Relaxed structures from a DFT study of an O vacancy holding one H in amorphous Ga-Zn oxide (Ga:Zn = 5:1)

They can include metastable forms and reference structures, such as a clean host or a free molecule. Learned potentials proposed many of the starting structures, and made any amorphous part.

A periodic cell (Ga60HO101Zn12, net moment 1 μB), relaxed in HSE06:
174
Lattice="12.803 0 0 0 12.803 0 0 0 12.803" pbc="T T T"
O 7.68 9.304 0.039
O 0.361 2.171 0.071
O 2.445 8.166 0.087
Zn 11.792 10.641 0.062
Ga 9.57 3.138 0.307
Ga 2.552 9.938 0.26
Ga 3.958 7.21 0.387
O 5.418 0.194 0.612
O 10.152 1.436 0.579
O 7.65 6.315 0.582
Ga 2.167 2.273 0.676
O 9.097 11.774 0.663
O 11.014 4.273 0.753
O 12.628 7.253 0.84
O 10.483 9.293 0.86
Ga 7.224 12.492 0.99
O 5.595 4.207 1.065
Ga 7.038 7.94 1.117
Ga 5.87 2.108 1.166
H 2.588 12.653 1.328
O 4.036 10.383 1.398
O 12.034 12.258 1.373
Zn 1.169 5.898 1.528
O 1.211 10.414 1.486
O 8.381 3.624 1.628
O 5.27 7.909 1.64
Ga 4.107 12.238 1.64
Ga 7.131 5 1.725
Ga 8.761 10.132 1.675
O 3.115 6.113 1.834
Ga 11.404 8.039 1.933
Ga 10.253 12.663 1.874
O 7.376 1.304 2.026
O 4.396 2.209 2.231
O 1.969 3.44 2.153
Zn 3.892 4.175 2.216
O 7.092 11.171 2.287
Ga 0.832 12.077 2.322
Ga 10.968 5.005 2.464
O 8.13 8.579 2.528
O 10.267 6.739 2.695
Ga 4.525 9.156 2.825
O 12.713 5.304 2.894
O 9.897 11.041 2.936
Ga 8.687 2.369 3.003
Ga 1.226 9.405 3.134
O 9.986 0.987 3.314
O 7.431 5.809 3.302
O 2.8 8.533 3.34
O 1.212 0.717 3.383
O 12.476 8.508 3.359
O 4.719 12.559 3.351
O 10.197 3.785 3.548
Ga 3.419 6.608 3.637
Ga 1.517 2.502 3.652
Ga 8.923 7.472 3.796
Ga 4.489 1.479 3.919
O 4.464 5.013 3.898
O 0.958 11.061 3.929
Ga 6.289 11.559 3.925
O 4.928 7.625 4.228
O 5.177 10.098 4.303
Ga 0.349 5.135 4.648
Ga 6.305 6.424 4.577
O 3.046 2.396 4.683
O 1.974 6.056 4.733
Ga 9.683 10.512 4.651
O 8.256 2.672 4.778
Ga 10.758 0.756 4.946
O 0.445 3.314 4.942
O 10.107 8.73 4.865
O 5.566 2.541 4.957
O 6.646 0.081 5.164
O 7.793 7.382 5.226
Zn 11.931 7.971 5.225
O 7.896 10.63 5.216
Ga 1.281 12.404 5.162
Ga 9.752 3.665 5.317
Ga 4.724 4.121 5.503
O 12.521 0.587 5.563
O 12.014 6.047 5.734
O 10.458 11.858 5.693
O 2.937 0.065 5.778
Ga 4.543 9.025 5.769
Ga 7.041 1.83 5.9
O 10.733 2.249 5.986
O 5.787 5.534 6.106
O 0.91 8.456 6.131
Ga 2.064 7.004 6.305
Zn 7.756 8.949 6.25
Ga 3.037 1.98 6.546
Ga 12.577 2.378 6.541
O 3.785 7.497 6.535
O 9.623 4.921 6.572
O 3.334 10.22 6.603
Ga 7.36 11.871 6.621
O 0.683 11.357 6.77
O 3.594 3.776 6.905
Ga 11.768 11.973 7.043
O 8.139 0.668 7.118
O 5.941 8.659 7.056
Ga 1.618 9.832 7.137
Ga 3.92 12.052 7.127
O 1.394 1.73 7.344
O 6.707 3.045 7.327
O 5.649 11.401 7.332
Ga 11.306 5.371 7.424
O 4.416 1.168 7.522
Ga 5.456 6.776 7.484
O 12.318 3.805 7.736
Zn 8.061 4.477 7.769
O 1.73 6.148 7.856
O 7.935 10.475 7.889
O 7.161 6.171 8.225
O 12.031 0.596 8.268
O 11.931 7.015 8.338
O 10.951 10.969 8.441
Ga 5.525 2.279 8.515
Zn 3.197 4.869 8.458
Ga 6.129 10.03 8.537
O 9.458 8.274 8.553
Ga 1.224 0.361 8.732
O 2.828 11.986 8.702
Ga 8.436 1.285 8.838
O 9.076 2.976 8.813
Ga 0.83 7.32 8.901
O 1.34 9.163 8.889
Ga 9.427 10.09 8.916
O 4.423 6.372 8.962
O 10.222 5.378 9.116
Ga 7.917 7.438 9.226
Zn 0.452 3.258 9.369
O 6.703 1.212 9.515
Ga 10.577 7.113 9.648
O 6.609 8.606 9.647
Ga 11.352 12.349 9.717
O 4.569 3.212 9.779
O 9.524 0.218 9.884
O 2.069 4.219 9.916
O 0.404 11.872 9.862
O 1.534 1.648 10.017
Ga 10.116 3.8 10.041
O 5.383 10.777 10.123
Ga 1.177 10.329 10.35
Ga 3.842 11.747 10.265
Ga 3.152 2.277 10.53
Ga 5.093 6.559 10.628
O 11.779 3.413 10.733
O 1.107 6.928 10.682
O 9.18 10.31 10.722
O 4.239 0.631 10.822
O 8.793 7.061 10.792
O 6.218 5.163 11.031
Ga 6.055 0.846 11.217
O 11.219 7.873 11.152
Ga 2.063 5.414 11.264
Zn 6.274 9.472 11.402
O 2.702 10.779 11.375
Ga 9.142 12.026 11.479
O 9.052 3.887 11.552
Zn 8.006 5.522 11.64
O 11.134 12.123 11.603
O 3.778 5.753 11.85
O 0.312 9.671 11.818
Ga 5.108 3.945 11.866
O 5.194 7.897 11.856
Zn 9.471 8.67 11.87
O 7.392 12.562 11.887
Ga 0.089 7.834 11.951
O 6.194 2.42 12.167
O 3.385 3.063 12.218
Ga 12.412 3.785 12.435
Zn 11.887 0.835 12.601
O 0.973 4.947 12.626

A periodic cell (Ga60HO101Zn12, charge -1), relaxed in r2SCAN:
174
Lattice="12.803 0 0 0 12.803 0 0 0 12.803" pbc="T T T"
O 7.661 9.298 0.03
O 0.55 1.963 0.099
O 2.427 8.226 0.09
Zn 11.834 10.598 0.141
Ga 9.516 3.111 0.316
Ga 2.343 10.014 0.257
Ga 3.934 7.251 0.399
O 5.502 0.278 0.488
O 10.121 1.397 0.451
Ga 2.428 1.932 0.65
O 7.709 6.375 0.606
O 9.064 11.692 0.609
O 11.04 4.121 0.818
O 12.59 7.221 0.825
O 10.476 9.241 0.866
Ga 7.214 12.344 0.892
O 5.41 4.777 1.019
Ga 6.973 7.968 1.138
Ga 6.143 2.019 1.187
O 3.772 10.739 1.319
O 11.898 12.207 1.328
Ga 3.836 12.684 1.311
Zn 1.136 5.963 1.534
O 0.977 10.404 1.502
O 8.155 3.508 1.579
O 5.183 8.15 1.632
Ga 7.08 5.066 1.729
Ga 8.764 10.079 1.681
Ga 10.144 12.685 1.816
O 3.047 6.197 1.855
O 7.513 1.094 2.049
Ga 11.415 8.03 1.963
O 2.102 3.12 2.095
Zn 3.821 4.256 2.187
O 6.963 11.077 2.215
O 4.815 2.535 2.264
H 2.044 12.765 2.344
Ga 0.596 12.241 2.447
Ga 10.997 4.951 2.487
O 8.123 8.544 2.542
O 10.316 6.695 2.724
Ga 4.395 9.499 2.67
O 12.773 5.152 2.888
O 9.839 11.035 2.895
Ga 8.686 2.328 3.038
Ga 1.179 9.492 3.136
O 4.617 12.735 3.083
O 12.767 1.13 3.248
O 9.959 0.971 3.274
O 7.436 5.813 3.324
O 2.812 8.688 3.332
O 12.533 8.43 3.382
O 10.087 3.779 3.517
Ga 1.264 2.432 3.589
Ga 3.455 6.73 3.634
Ga 6.097 11.731 3.738
Ga 4.448 1.599 3.799
Ga 8.982 7.485 3.813
O 4.4 5.064 3.891
O 0.81 11.13 4.013
O 5.085 10.239 4.238
O 4.978 7.683 4.266
Ga 11.337 0.852 4.537
O 2.847 2.134 4.537
Ga 6.358 6.49 4.609
Ga 9.797 10.576 4.646
Ga 0.396 5.16 4.671
O 1.968 6.162 4.688
O 8.209 2.661 4.801
O 10.186 8.748 4.821
O 5.442 2.528 5.028
O 0.547 3.375 5.044
O 6.6 0.05 5.097
Ga 9.787 3.54 5.335
O 7.882 7.371 5.271
Zn 11.96 7.963 5.263
O 8.07 10.608 5.322
O 10.765 11.945 5.435
Ga 1.368 12.133 5.439
Ga 4.728 4.197 5.485
O 0.02 0.571 5.747
O 12.014 6.028 5.747
Ga 4.566 9.023 5.704
O 10.944 2.189 5.787
O 3.001 12.771 5.79
Ga 6.977 1.809 5.89
O 5.819 5.552 6.108
O 0.919 8.401 6.19
Ga 2.094 6.951 6.34
Zn 7.854 8.943 6.3
Ga 3.069 1.944 6.451
Ga 12.686 2.373 6.614
O 9.662 4.813 6.591
O 3.795 7.506 6.556
O 3.342 10.191 6.602
Ga 7.366 11.838 6.562
O 3.493 3.785 6.758
O 0.68 11.233 6.942
O 5.974 8.656 7.015
Ga 11.774 12.069 6.991
O 8.049 0.661 7.119
Ga 1.674 9.722 7.224
Ga 3.979 12.037 7.165
O 6.714 3.065 7.306
O 5.676 11.368 7.32
O 4.483 1.147 7.435
Ga 11.324 5.319 7.443
O 1.526 1.78 7.468
Ga 5.454 6.791 7.489
O 12.313 3.756 7.822
Zn 8.077 4.45 7.773
O 1.751 6.053 7.872
O 7.92 10.476 7.949
O 7.177 6.149 8.22
O 12.064 0.649 8.286
O 11.942 6.993 8.332
O 10.911 11.027 8.354
Ga 5.526 2.274 8.474
Zn 3.243 4.737 8.473
O 9.46 8.26 8.528
Ga 6.137 10.008 8.538
O 2.875 11.985 8.725
Ga 1.271 0.359 8.774
Ga 8.414 1.281 8.834
O 9.109 2.96 8.829
O 4.399 6.352 8.944
Ga 0.847 7.224 8.924
Ga 9.444 10.091 8.905
O 1.411 9.062 8.961
O 10.275 5.338 9.163
Ga 7.916 7.428 9.222
Zn 0.407 3.162 9.458
O 4.429 3.27 9.528
O 6.701 1.319 9.568
Ga 10.582 7.099 9.648
O 6.551 8.544 9.644
Ga 11.36 12.355 9.683
O 9.524 0.205 9.842
O 0.4 11.83 9.811
O 2.017 4.161 9.954
O 1.524 1.583 10.133
Ga 10.136 3.761 10.101
O 5.382 10.757 10.135
Ga 1.202 10.319 10.332
Ga 3.878 11.793 10.305
Ga 3.138 2.36 10.484
Ga 5.07 6.563 10.605
O 1.06 6.845 10.716
O 9.176 10.281 10.711
O 4.27 0.711 10.786
O 8.801 7.053 10.789
O 11.767 3.264 10.86
O 6.175 5.145 11.003
O 11.225 7.934 11.119
Ga 6.062 0.962 11.288
Ga 2.013 5.339 11.317
Zn 6.267 9.456 11.396
O 2.677 10.849 11.373
Ga 9.169 12.017 11.442
O 9.041 3.938 11.584
Zn 7.944 5.544 11.648
O 11.149 12.08 11.559
O 3.719 5.784 11.838
O 0.364 9.669 11.834
O 7.426 12.601 11.811
Ga 0.079 7.832 11.945
O 5.218 7.861 11.886
Zn 9.461 8.661 11.877
Ga 5.062 4.112 12.094
O 6.234 2.588 12.243
O 3.41 3.064 12.213
Zn 11.917 0.772 12.577
Ga 12.505 3.581 12.566
O 0.952 4.876 12.707

A periodic cell (Ga60HO101Zn12, charge -1), relaxed in HSE06:
174
Lattice="12.803 0 0 0 12.803 0 0 0 12.803" pbc="T T T"
O 7.658 9.295 0.029
O 0.554 1.971 0.091
O 2.436 8.242 0.095
Zn 11.827 10.608 0.13
Ga 9.528 3.123 0.325
Ga 2.354 10.023 0.26
Ga 3.93 7.26 0.399
O 5.51 0.265 0.494
O 10.126 1.41 0.459
O 7.683 6.372 0.606
O 9.069 11.7 0.607
Ga 2.425 1.928 0.656
O 11.053 4.123 0.828
O 12.592 7.234 0.822
O 10.478 9.246 0.869
Ga 7.228 12.357 0.896
O 5.418 4.734 1.03
Ga 6.979 7.973 1.145
Ga 6.118 2.003 1.186
O 3.775 10.739 1.327
O 11.9 12.211 1.327
Ga 3.847 12.678 1.314
Zn 1.133 5.967 1.532
O 0.989 10.419 1.495
O 8.185 3.525 1.59
O 5.187 8.158 1.622
Ga 7.082 5.057 1.731
Ga 8.77 10.087 1.677
Ga 10.149 12.69 1.815
O 3.051 6.204 1.858
O 7.513 1.116 2.035
Ga 11.417 8.034 1.96
O 2.097 3.107 2.103
Zn 3.82 4.247 2.198
O 6.98 11.095 2.22
O 4.797 2.512 2.266
H 2.035 12.796 2.348
Ga 0.594 12.243 2.445
Ga 10.999 4.957 2.494
O 8.133 8.552 2.534
O 10.317 6.703 2.721
Ga 4.389 9.488 2.672
O 12.769 5.171 2.898
O 9.836 11.044 2.893
Ga 8.692 2.333 3.035
Ga 1.182 9.502 3.123
O 4.617 12.73 3.089
O 9.966 0.98 3.268
O 12.767 1.123 3.262
O 7.413 5.815 3.317
O 2.808 8.692 3.328
O 12.536 8.445 3.371
O 10.093 3.788 3.525
Ga 1.268 2.418 3.595
Ga 3.451 6.722 3.638
Ga 6.094 11.727 3.736
Ga 4.444 1.591 3.806
Ga 8.997 7.51 3.811
O 4.375 5.053 3.902
O 0.821 11.135 4.003
O 5.094 10.226 4.231
O 4.968 7.677 4.264
Ga 11.336 0.852 4.54
O 2.845 2.111 4.545
Ga 6.359 6.499 4.607
Ga 9.803 10.585 4.642
Ga 0.402 5.161 4.675
O 1.966 6.17 4.699
O 8.219 2.652 4.798
O 10.194 8.758 4.807
O 5.447 2.525 5.02
O 0.556 3.377 5.038
O 6.607 0.042 5.093
Ga 9.792 3.534 5.333
O 7.885 7.379 5.251
Zn 11.972 7.961 5.255
O 8.091 10.615 5.341
O 10.775 11.946 5.431
Ga 1.361 12.132 5.438
Ga 4.735 4.192 5.487
O 12.019 6.024 5.749
Ga 4.564 9.022 5.706
O 0.019 0.569 5.752
O 10.956 2.192 5.781
O 2.992 12.758 5.797
Ga 6.982 1.806 5.882
O 5.815 5.56 6.099
O 0.922 8.396 6.207
Ga 2.102 6.957 6.347
Zn 7.837 8.947 6.287
Ga 3.068 1.937 6.456
Ga 12.695 2.377 6.605
O 9.672 4.797 6.596
O 3.802 7.506 6.557
O 3.341 10.183 6.607
Ga 7.363 11.84 6.565
O 3.504 3.774 6.756
O 0.671 11.221 6.926
O 5.973 8.656 7.011
Ga 11.777 12.068 6.991
O 8.04 0.661 7.122
Ga 1.672 9.723 7.228
Ga 3.975 12.032 7.166
O 6.714 3.056 7.301
O 5.673 11.364 7.315
O 4.484 1.139 7.425
Ga 11.328 5.313 7.444
O 1.524 1.771 7.462
Ga 5.457 6.791 7.488
O 12.322 3.753 7.815
Zn 8.078 4.447 7.774
O 1.759 6.069 7.879
O 7.915 10.489 7.959
O 7.178 6.156 8.214
O 12.067 0.638 8.289
O 11.942 6.984 8.339
O 10.903 11.03 8.348
Ga 5.525 2.263 8.464
Zn 3.241 4.729 8.473
O 9.458 8.266 8.536
Ga 6.139 10.017 8.54
O 2.876 11.991 8.726
Ga 1.267 0.36 8.775
Ga 8.412 1.282 8.834
O 9.099 2.96 8.853
O 4.411 6.341 8.943
Ga 0.844 7.23 8.925
Ga 9.439 10.096 8.903
O 1.407 9.066 8.962
O 10.284 5.333 9.163
Ga 7.911 7.435 9.216
Zn 0.41 3.167 9.462
O 4.42 3.247 9.514
O 6.699 1.319 9.564
Ga 10.574 7.095 9.641
O 6.559 8.557 9.633
Ga 11.357 12.348 9.677
O 9.52 0.201 9.834
O 0.399 11.823 9.802
O 2.018 4.168 9.961
O 1.533 1.585 10.123
Ga 10.135 3.767 10.11
O 5.367 10.75 10.131
Ga 1.195 10.318 10.337
Ga 3.87 11.789 10.304
Ga 3.145 2.35 10.488
Ga 5.048 6.537 10.614
O 1.054 6.854 10.717
O 9.19 10.288 10.708
O 4.277 0.699 10.792
O 8.788 7.047 10.777
O 11.768 3.276 10.864
O 6.158 5.132 11.017
O 11.207 7.911 11.122
Ga 6.069 0.958 11.282
Ga 2.006 5.349 11.316
Zn 6.25 9.438 11.391
O 2.667 10.851 11.374
Ga 9.171 12.021 11.436
O 9.053 3.949 11.596
Zn 7.934 5.544 11.648
O 11.147 12.095 11.55
O 3.707 5.783 11.85
O 0.345 9.663 11.822
O 7.434 12.61 11.816
Ga 0.058 7.832 11.938
O 5.202 7.85 11.872
Zn 9.45 8.66 11.869
Ga 5.061 4.095 12.108
O 6.228 2.572 12.248
O 3.415 3.052 12.211
Zn 11.913 0.781 12.586
Ga 12.51 3.586 12.567
O 0.951 4.882 12.704

A periodic cell (Ga60HO101Zn12, charge +1), relaxed in r2SCAN:
174
Lattice="12.803 0 0 0 12.803 0 0 0 12.803" pbc="T T T"
O 0.44 2.052 0.009
O 7.613 9.311 0.1
O 2.352 8.171 0.152
Zn 11.794 10.65 0.165
Ga 9.552 3.159 0.339
Ga 2.37 9.969 0.272
Ga 3.895 7.237 0.424
O 10.119 1.435 0.463
O 5.311 0.281 0.559
O 7.573 6.365 0.647
O 9.016 11.785 0.65
Ga 2.142 2.12 0.82
O 11.049 4.206 0.84
O 12.551 7.248 0.858
O 10.434 9.302 0.894
Ga 7.124 12.543 0.987
Ga 5.795 2.208 1.149
O 5.535 4.24 1.079
Ga 6.973 7.978 1.229
O 3.916 10.539 1.312
O 11.967 12.294 1.368
Zn 1.107 5.966 1.539
O 1.094 10.501 1.546
O 2.249 0.336 1.572
Ga 3.987 12.375 1.628
O 8.382 3.681 1.68
O 5.176 8.023 1.696
Ga 8.706 10.17 1.708
Ga 7.068 5.018 1.767
O 3.056 6.122 1.844
Ga 10.179 12.716 1.785
O 7.285 1.371 2.023
Ga 11.365 8.06 1.975
O 4.263 2.283 2.169
O 1.791 3.316 2.186
Zn 3.756 4.213 2.209
O 7.053 11.226 2.295
Ga 0.733 12.256 2.427
Ga 10.947 5.002 2.528
O 8.093 8.626 2.609
O 10.239 6.748 2.754
Ga 4.417 9.359 2.776
O 12.701 5.343 2.934
O 9.882 11.085 2.903
Ga 8.624 2.389 3.037
O 9.902 1.002 3.241
Ga 1.148 9.513 3.151
O 4.832 12.73 3.249
O 2.756 8.613 3.317
O 7.343 5.806 3.357
O 12.446 8.536 3.4
H 3.208 11.177 3.479
O 0.127 0.994 3.571
O 10.226 3.733 3.597
Ga 3.38 6.688 3.643
Ga 1.23 2.522 3.726
Ga 4.414 1.584 3.876
O 4.279 5.009 3.915
Ga 8.962 7.564 3.866
Ga 6.266 11.676 3.917
O 0.875 11.185 4.051
O 4.881 7.649 4.319
O 5.265 10.131 4.285
Ga 11.277 0.824 4.451
O 2.829 2.222 4.589
Ga 6.321 6.513 4.649
Ga 9.811 10.651 4.644
Ga 0.324 5.327 4.696
O 1.92 6.268 4.769
O 8.261 2.639 4.851
O 10.119 8.833 4.915
Ga 2.588 11.482 4.854
O 5.451 2.583 5.013
O 0.478 3.534 5.087
O 6.579 0.094 5.259
O 7.833 7.419 5.293
Zn 11.903 8.079 5.301
Ga 9.852 3.483 5.368
O 8.086 10.735 5.351
O 10.937 12.002 5.405
Ga 4.651 4.21 5.529
Ga 4.563 9.017 5.728
O 3.28 0.069 5.809
O 11.075 2.066 5.794
O 11.939 6.152 5.796
Ga 6.978 1.862 5.946
O 5.71 5.598 6.131
O 0.802 8.568 6.24
O 3.098 10.23 6.196
Zn 7.846 9.011 6.303
Ga 2.034 7.158 6.37
Ga 2.966 1.997 6.472
Ga 12.635 2.635 6.646
O 9.692 4.741 6.623
O 3.741 7.644 6.703
Ga 7.371 11.896 6.691
O 3.431 3.812 6.849
O 5.96 8.693 7.048
O 1.268 1.569 7.058
O 0.699 11.578 7.072
Ga 11.698 11.957 7.077
O 8.098 0.715 7.181
Ga 1.529 9.958 7.226
O 6.646 3.116 7.355
O 5.632 11.379 7.384
Ga 4.103 12.334 7.351
Ga 11.276 5.447 7.482
Ga 5.42 6.815 7.541
O 4.292 1.37 7.712
Zn 8.077 4.478 7.792
O 12.294 3.896 7.898
O 1.661 6.187 7.859
O 7.879 10.486 7.984
O 11.914 0.628 8.229
O 7.153 6.161 8.212
O 11.887 7.075 8.397
O 10.858 10.976 8.426
Ga 1.137 0.214 8.517
Zn 3.071 4.889 8.451
Ga 5.516 2.429 8.632
O 9.395 8.269 8.57
Ga 6.107 9.979 8.591
O 2.872 11.857 8.679
Ga 8.391 1.31 8.907
O 9.058 2.993 8.867
Ga 0.795 7.355 8.947
O 1.342 9.193 8.946
O 4.373 6.318 8.984
Ga 9.373 10.074 8.984
O 10.179 5.412 9.162
Ga 7.881 7.399 9.274
Zn 0.385 3.189 9.506
O 6.646 1.27 9.559
O 1.544 1.596 9.744
Ga 10.538 7.15 9.715
O 6.484 8.487 9.693
Ga 11.297 12.381 9.726
O 9.471 0.217 9.92
O 4.513 3.278 9.936
O 0.348 11.914 9.878
O 2.016 4.181 9.956
Ga 10.09 3.831 10.104
O 5.385 10.742 10.174
Ga 3.824 11.687 10.302
Ga 1.11 10.373 10.387
Ga 3.063 2.216 10.532
Ga 5.071 6.6 10.633
O 1.092 6.925 10.72
O 4.181 0.608 10.77
O 11.731 3.352 10.836
O 9.081 10.299 10.773
O 8.785 7.101 10.852
O 6.224 5.223 11.025
O 11.221 7.98 11.165
Ga 5.967 0.867 11.26
Ga 2.026 5.393 11.297
O 2.64 10.804 11.397
Zn 6.241 9.451 11.463
Ga 9.083 12.031 11.509
O 9.032 3.966 11.612
O 11.091 12.072 11.605
Zn 7.972 5.577 11.719
Ga 5.051 3.986 11.797
O 3.766 5.665 11.878
O 5.073 7.916 11.89
Zn 9.445 8.699 11.943
O 0.339 9.701 11.91
O 7.316 12.583 11.895
Ga 0.081 7.854 11.988
O 6.143 2.482 12.148
O 3.253 2.81 12.305
Zn 11.878 0.792 12.546
Ga 12.448 3.702 12.531
O 0.954 4.933 12.679

A periodic cell (Ga60HO101Zn12, charge +1), relaxed in HSE06:
174
Lattice="12.803 0 0 0 12.803 0 0 0 12.803" pbc="T T T"
O 0.427 2.065 0.01
O 7.614 9.3 0.102
O 2.37 8.186 0.151
Zn 11.787 10.659 0.154
Ga 9.549 3.167 0.347
Ga 2.383 9.976 0.275
Ga 3.898 7.242 0.427
O 10.111 1.444 0.471
O 5.314 0.276 0.573
O 7.557 6.355 0.655
O 9.015 11.788 0.651
Ga 2.123 2.12 0.81
O 11.045 4.209 0.848
O 12.557 7.259 0.851
O 10.439 9.307 0.9
Ga 7.125 12.542 0.989
O 5.526 4.224 1.062
Ga 5.797 2.192 1.15
Ga 6.979 7.973 1.236
O 3.915 10.552 1.319
O 11.964 12.296 1.373
Zn 1.109 5.971 1.533
O 1.1 10.51 1.533
O 2.248 0.343 1.567
Ga 3.984 12.385 1.634
O 8.368 3.666 1.68
O 5.182 8.042 1.686
Ga 8.707 10.173 1.705
Ga 7.053 5.002 1.762
O 3.063 6.132 1.846
Ga 10.177 12.718 1.787
O 7.286 1.364 2.024
Ga 11.377 8.067 1.97
O 4.283 2.281 2.182
O 1.805 3.302 2.188
Zn 3.759 4.209 2.209
O 7.053 11.231 2.297
Ga 0.737 12.261 2.421
Ga 10.949 5.01 2.533
O 8.107 8.626 2.603
O 10.252 6.761 2.757
Ga 4.415 9.362 2.772
O 12.701 5.346 2.935
O 9.866 11.098 2.907
Ga 8.623 2.384 3.039
Ga 1.162 9.524 3.135
O 9.919 1.014 3.236
O 2.762 8.618 3.312
O 4.81 12.73 3.263
O 7.293 5.756 3.357
O 12.463 8.548 3.386
H 3.223 11.153 3.48
O 0.134 0.998 3.568
O 10.212 3.752 3.596
Ga 3.384 6.684 3.645
Ga 1.245 2.515 3.727
Ga 4.421 1.592 3.883
O 4.237 4.993 3.929
Ga 9.004 7.613 3.872
Ga 6.246 11.682 3.906
O 0.9 11.193 4.034
O 4.884 7.642 4.314
O 5.272 10.124 4.279
Ga 11.288 0.833 4.446
O 2.831 2.2 4.598
Ga 6.333 6.518 4.646
Ga 9.822 10.669 4.648
Ga 0.335 5.333 4.692
O 1.913 6.294 4.769
O 8.271 2.623 4.853
O 10.148 8.852 4.896
Ga 2.601 11.476 4.857
O 5.455 2.578 5.025
O 0.499 3.542 5.077
O 6.598 0.082 5.25
O 7.85 7.423 5.264
Zn 11.928 8.079 5.29
Ga 9.854 3.482 5.362
O 8.122 10.727 5.387
O 10.953 12.013 5.404
Ga 4.658 4.21 5.532
Ga 4.565 9.012 5.722
O 3.275 0.057 5.824
O 11.097 2.081 5.779
O 11.945 6.15 5.791
Ga 6.984 1.857 5.947
O 5.71 5.606 6.123
O 3.096 10.218 6.195
O 0.805 8.574 6.257
Zn 7.827 9.008 6.297
Ga 2.04 7.172 6.37
Ga 2.968 1.993 6.479
Ga 12.652 2.653 6.632
O 9.702 4.727 6.625
O 3.749 7.641 6.697
Ga 7.371 11.892 6.693
O 3.441 3.804 6.85
O 5.961 8.695 7.041
O 1.269 1.576 7.065
O 0.695 11.576 7.082
Ga 11.7 11.959 7.082
O 8.083 0.715 7.187
Ga 1.531 9.964 7.233
O 6.649 3.106 7.36
O 5.629 11.382 7.385
Ga 4.101 12.335 7.361
Ga 11.281 5.444 7.479
Ga 5.423 6.816 7.538
O 4.293 1.366 7.713
Zn 8.081 4.477 7.794
O 12.308 3.901 7.888
O 1.663 6.212 7.857
O 7.87 10.504 8.006
O 11.913 0.62 8.236
O 7.154 6.168 8.206
Zn 3.056 4.897 8.439
O 11.883 7.069 8.401
O 10.847 10.982 8.421
Ga 1.127 0.216 8.522
Ga 5.516 2.423 8.632
O 9.39 8.276 8.575
Ga 6.107 9.991 8.594
O 2.872 11.859 8.684
Ga 8.388 1.31 8.909
O 9.05 2.992 8.889
Ga 0.788 7.363 8.946
O 1.338 9.198 8.948
O 4.38 6.311 8.977
Ga 9.366 10.079 8.985
O 10.185 5.407 9.159
Ga 7.873 7.407 9.268
Zn 0.387 3.194 9.51
O 6.646 1.27 9.561
O 1.55 1.595 9.745
Ga 10.525 7.145 9.706
O 6.491 8.503 9.68
Ga 11.29 12.375 9.723
O 9.465 0.213 9.917
O 4.513 3.252 9.945
O 2.011 4.195 9.95
O 0.341 11.908 9.874
Ga 10.086 3.838 10.112
O 5.367 10.73 10.175
Ga 3.815 11.677 10.305
Ga 1.102 10.373 10.389
Ga 3.073 2.19 10.537
Ga 5.044 6.562 10.64
O 1.08 6.931 10.719
O 4.188 0.589 10.779
O 11.729 3.367 10.837
O 8.769 7.094 10.84
O 9.098 10.303 10.773
O 6.208 5.203 11.031
O 11.198 7.952 11.168
Ga 5.973 0.86 11.256
Ga 2.013 5.397 11.292
O 2.626 10.806 11.399
Zn 6.228 9.425 11.458
Ga 9.081 12.031 11.507
O 9.04 3.978 11.623
O 11.086 12.086 11.601
Zn 7.955 5.579 11.72
Ga 5.045 3.964 11.805
O 3.749 5.657 11.878
O 5.075 7.887 11.882
Zn 9.436 8.694 11.94
O 0.314 9.693 11.892
O 7.316 12.579 11.9
Ga 0.057 7.853 11.976
O 6.136 2.464 12.152
O 3.247 2.792 12.303
Ga 12.437 3.713 12.532
Zn 11.862 0.802 12.561
O 0.947 4.935 12.674
